Relaxed structures: P63/mmc Os(10-11) on Fm-3m Cu(110)

4 cells of Os(10-11) on 6 of Cu(110), with [11-2-3] along [1-10]; the film is strained by +2.6% and −1.9% in the plane and −0.1% along its normal. The learned potential PET-MAD placed the film on the substrate, for up to three pairs of terminations. DFT then relaxed up to 6 Å on each side of the interface, with the rest of the substrate held and the rest of the film rigid, and the same atoms of each slab alone.

The interface (Cu60Os48), relaxed in r2SCAN+rVV10:
108
Lattice="-5.0479 0 0 -2.5239 -10.7081 0 0 0 38.4" pbc="T T F"
Cu -6.306 -8.925 7.406
Cu -3.782 -8.925 7.406
Cu -6.306 -5.356 7.406
Cu -3.782 -5.356 7.406
Cu -3.782 -1.787 7.406
Cu -1.258 -1.787 7.406
Cu -5.044 -7.141 8.541
Cu -2.52 -7.141 8.541
Cu -5.044 -3.571 8.541
Cu -2.52 -3.571 8.541
Cu -5.044 -0.002 8.541
Cu -2.52 -0.002 8.541
Cu -6.305 -8.923 9.838
Cu -3.781 -8.923 9.838
Cu -6.305 -5.354 9.838
Cu -3.781 -5.354 9.838
Cu -3.781 -1.784 9.838
Cu -1.257 -1.784 9.838
Cu -5.046 -7.139 11.073
Cu -2.523 -7.139 11.073
Cu -5.046 -3.57 11.073
Cu -2.523 -3.57 11.073
Cu -5.046 0 11.073
Cu -2.523 0 11.073
Cu -6.31 -8.924 12.312
Cu -3.786 -8.924 12.312
Cu -3.786 -5.354 12.312
Cu -1.262 -5.354 12.312
Cu -3.786 -1.785 12.312
Cu -1.262 -1.785 12.312
Cu -2.512 -0.01 13.536
Cu -0.006 -0.001 13.516
Cu -5.031 -7.074 13.602
Cu -2.514 -7.063 13.61
Cu -5.077 -3.628 13.603
Cu -2.538 -3.637 13.595
Cu -6.266 -8.824 14.742
Cu -3.828 -1.898 14.728
Cu -3.737 -8.794 14.838
Cu -6.304 -5.34 14.936
Cu -3.825 -5.341 14.919
Cu -1.311 -1.951 14.908
Cu -5.049 -0.045 15.849
Cu -5.034 -10.676 15.9
Cu -5.071 -6.984 16.297
Cu -2.547 -6.939 16.341
Cu -2.556 -3.819 16.284
Cu -5.1 -3.762 16.572
Cu -6.568 -9.074 17.044
Cu -3.565 -1.752 17.023
Cu -3.954 -9.018 17.24
Cu -1.055 -1.48 17.323
Cu -1.332 -5.492 18.23
Cu -2.69 -0.033 18.481
Cu -5.603 -7.813 18.568
Cu -3.869 -4.901 18.64
Cu -2.076 -3.148 18.552
Cu -2.606 -10.358 18.802
Cu -3.089 -7.408 18.786
Cu -4.549 -2.365 18.958
Os -4.365 -9.283 20.437
Os -4.98 -6.556 20.502
Os -5.651 -3.997 20.498
Os -1.264 -1.28 20.456
Os -6.844 -8.546 20.769
Os -2.442 -5.856 20.777
Os -3.076 -3.218 20.845
Os -3.716 -0.527 20.79
Os -2.984 -10.332 22.462
Os -3.598 -7.649 22.462
Os -4.22 -4.979 22.507
Os -4.886 -2.294 22.479
Os -5.481 -9.604 22.799
Os -6.109 -6.926 22.819
Os -2.338 -1.572 22.823
Os -1.683 -4.251 22.852
Os -2.178 -8.678 24.556
Os -2.806 -5.999 24.57
Os -3.443 -3.316 24.566
Os -4.078 -0.638 24.561
Os -4.061 -10.624 24.901
Os -4.69 -7.952 24.9
Os -5.316 -5.275 24.917
Os -0.907 -2.597 24.908
Os -5.827 -9.71 26.623
Os -6.458 -7.033 26.623
Os -2.041 -4.356 26.623
Os -2.672 -1.679 26.623
Os -3.288 -8.984 26.976
Os -3.919 -6.307 26.976
Os -4.55 -3.63 26.976
Os -5.181 -0.953 26.976
Os -5.04 -8.065 28.744
Os -5.671 -5.387 28.744
Os -1.254 -2.71 28.744
Os -1.885 -0.033 28.744
Os -6.909 -10.004 29.052
Os -2.492 -7.327 29.052
Os -3.123 -4.65 29.052
Os -3.754 -1.973 29.052
Os -3.698 -9.135 30.746
Os -4.329 -6.458 30.746
Os -4.96 -3.781 30.746
Os -0.543 -1.104 30.746
Os -6.167 -8.366 31.026
Os -1.75 -5.689 31.026
Os -2.381 -3.012 31.026
Os -3.012 -0.335 31.026

The strained slab of P63/mmc Os(10-11) alone (Os48), relaxed in r2SCAN+rVV10:
48
Lattice="-5.0479 0 0 -2.5239 -10.7081 0 0 0 24" pbc="T T F"
Os -4.421 -9.332 6.749
Os -5.052 -6.655 6.749
Os -5.683 -3.978 6.749
Os -1.266 -1.301 6.749
Os -6.886 -8.548 7.032
Os -2.47 -5.871 7.032
Os -3.1 -3.194 7.032
Os -3.732 -0.517 7.032
Os -3.006 -10.353 8.71
Os -3.637 -7.676 8.71
Os -4.268 -4.999 8.71
Os -4.899 -2.322 8.71
Os -5.508 -9.615 9.03
Os -6.139 -6.938 9.03
Os -1.722 -4.261 9.03
Os -2.353 -1.584 9.03
Os -2.21 -8.688 10.796
Os -2.841 -6.011 10.796
Os -3.472 -3.334 10.796
Os -4.103 -0.657 10.796
Os -4.09 -10.645 11.142
Os -4.721 -7.968 11.142
Os -5.351 -5.291 11.142
Os -0.935 -2.614 11.142
Os -5.856 -9.728 12.855
Os -6.487 -7.051 12.855
Os -2.07 -4.373 12.855
Os -2.701 -1.696 12.855
Os -3.317 -9.002 13.209
Os -3.948 -6.325 13.209
Os -4.579 -3.647 13.209
Os -5.21 -0.97 13.209
Os -5.069 -8.082 14.977
Os -5.7 -5.405 14.977
Os -1.283 -2.728 14.977
Os -1.914 -0.051 14.977
Os -6.938 -10.021 15.285
Os -2.521 -7.344 15.285
Os -3.152 -4.668 15.285
Os -3.783 -1.99 15.285
Os -3.727 -9.152 16.978
Os -4.357 -6.475 16.978
Os -4.989 -3.798 16.978
Os -0.572 -1.121 16.978
Os -6.196 -8.383 17.259
Os -1.779 -5.706 17.259
Os -2.41 -3.029 17.259
Os -3.041 -0.352 17.259
